Relaxed structures: InP/In0.625Ga0.375As on InAs0.125P0.875(110)

Each layer is strained to the substrate's lattice, and an alloy is one quasirandom cell.

Bulk InP, strained in its (110) plane (InP), relaxed in r2SCAN+rVV10:
{"group": "Imm2", "cell": {"a": 4.149, "b": 4.179, "c": 5.91}, "sites": [["In", "2a", 0, 0, 0.2504], ["P", "2b", 0, 0.5, 0.4996]]}

Bulk In0.625Ga0.375As, strained in its (110) plane (In0.625Ga0.375As), relaxed in r2SCAN+rVV10:
{"group": "Pm", "cell": {"a": 8.391, "b": 8.358, "c": 11.82, "beta": 90.0}, "sites": [["As", "1a", 0.1254, 0, 0.3755], ["As", "1a", 0.1375, 0, 0.8805], ["As", "1a", 0.6115, 0, 0.8856], ["As", "1a", 0.6257, 0, 0.389], ["As", "1b", 0.1249, 0.5, 0.8703], ["As", "1b", 0.1379, 0.5, 0.3661], ["As", "1b", 0.6128, 0.5, 0.3797], ["As", "1b", 0.6253, 0.5, 0.8754], ["As", "2c", 0.3635, 0.2375, 0.1275], ["As", "2c", 0.3734, 0.2502, 0.6081], ["As", "2c", 0.8756, 0.2371, 0.6179], ["As", "2c", 0.887, 0.2501, 0.1373], ["Ga", "1a", 0.37, 0, 0.005], ["Ga", "1a", 0.3717, 0, 0.4951], ["Ga", "1a", 0.8789, 0, 0.4965], ["Ga", "1b", 0.371, 0.5, 0.4938], ["Ga", "2c", 0.1296, 0.2457, 0.2542], ["In", "1a", 0.8786, 0, 0.0049], ["In", "1b", 0.3709, 0.5, 0.004], ["In", "1b", 0.8794, 0.5, 0.0045], ["In", "1b", 0.8796, 0.5, 0.4953], ["In", "2c", 0.1293, 0.2453, 0.7447], ["In", "2c", 0.6199, 0.2453, 0.746], ["In", "2c", 0.6211, 0.2454, 0.2538]]}

A superlattice of the two layers (32 As, 12 Ga, 52 In and 32 P atoms), relaxed in r2SCAN:
128
Lattice="8.358 0 0 0 11.82 0 0 0 33.3776" pbc="T T T"
P 2.091 10.22 0.937
P 6.267 10.22 0.937
In 0 5.932 1.007
In 4.179 5.934 1.021
In 0 11.704 1.027
In 4.179 11.708 0.991
P 2.095 4.467 1.069
P 6.263 4.467 1.069
P 0 1.408 3.081
P 4.179 1.41 3.051
In 2.088 2.894 3.077
In 6.27 2.894 3.077
P 0 7.359 3.113
P 4.179 7.366 3.122
In 2.088 8.817 3.078
In 6.27 8.817 3.078
P 2.089 10.31 5.149
P 6.269 10.31 5.149
P 2.09 4.372 5.159
P 6.268 4.372 5.159
In 0 5.844 5.163
In 4.179 5.846 5.171
In 0 11.778 5.178
In 4.179 11.779 5.154
P 4.179 1.434 7.236
In 2.091 2.905 7.241
In 6.267 2.905 7.241
P 0 7.339 7.231
P 4.179 7.335 7.246
In 2.091 8.81 7.219
In 6.267 8.81 7.219
P 0 1.438 7.251
P 2.09 4.392 9.311
P 6.268 4.392 9.311
In 0 5.862 9.312
In 4.179 5.864 9.337
P 2.09 10.293 9.299
P 6.268 10.293 9.299
In 0 11.762 9.315
In 4.179 11.764 9.307
P 0 1.42 11.394
P 4.179 1.424 11.387
In 2.089 2.895 11.374
In 6.269 2.895 11.374
P 4.179 7.349 11.42
P 0 7.35 11.384
In 2.09 8.818 11.38
In 6.268 8.818 11.38
P 2.091 4.402 13.43
P 6.267 4.402 13.43
In 0 5.862 13.457
In 4.179 5.862 13.504
P 2.094 10.288 13.466
P 6.264 10.288 13.466
In 0 11.761 13.478
In 4.179 11.76 13.467
P 4.179 1.449 15.523
P 0 1.489 15.51
In 2.107 2.928 15.497
In 6.251 2.928 15.497
P 0 7.351 15.528
In 2.105 8.784 15.528
In 6.253 8.784 15.528
P 4.179 7.284 15.646
In 0 0.062 17.606
As 2.195 4.483 17.613
As 6.163 4.483 17.613
In 0 5.929 17.641
Ga 4.179 5.93 17.612
As 2.087 10.326 17.645
As 6.271 10.326 17.645
In 4.179 0.056 17.654
As 4.179 7.244 19.726
As 0 1.544 19.764
In 2.13 3.058 19.819
In 6.228 3.058 19.819
As 0 7.363 19.843
In 2.131 8.859 19.807
In 6.227 8.859 19.807
As 4.179 1.421 19.912
As 2.087 4.692 21.879
As 6.271 4.692 21.879
Ga 0 6.045 21.895
Ga 4.179 6.025 21.878
In 0 11.809 21.875
Ga 4.179 11.798 21.913
As 2.194 10.347 21.97
As 6.164 10.347 21.97
As 4.179 1.456 23.859
As 0 1.573 23.942
In 2.128 3.062 23.921
In 6.23 3.062 23.921
As 4.179 7.434 23.948
As 0 7.542 23.86
Ga 2.125 8.866 23.938
Ga 6.233 8.866 23.938
In 0 0 26.014
In 0 6.005 26.019
Ga 4.179 5.996 26.005
As 2.088 10.248 25.972
As 6.27 10.248 25.972
In 4.179 11.814 26.036
As 2.198 4.559 26.054
As 6.16 4.559 26.054
As 0 1.539 28.138
As 4.179 7.265 28.124
In 2.13 3.061 28.213
In 6.228 3.061 28.213
In 2.127 8.863 28.2
In 6.231 8.863 28.2
As 4.179 1.409 28.27
As 0 7.37 28.26
Ga 4.179 6.019 30.249
In 0 0.013 30.261
As 2.088 4.671 30.3
As 6.27 4.671 30.3
Ga 0 6.034 30.295
As 2.187 10.372 30.349
As 6.171 10.372 30.349
Ga 4.179 11.819 30.293
As 4.179 7.495 32.248
As 4.179 1.45 32.257
As 0 7.533 32.26
Ga 2.109 8.902 32.333
Ga 6.249 8.902 32.333
As 0 1.525 32.371
In 2.109 3.044 32.355
In 6.249 3.044 32.355
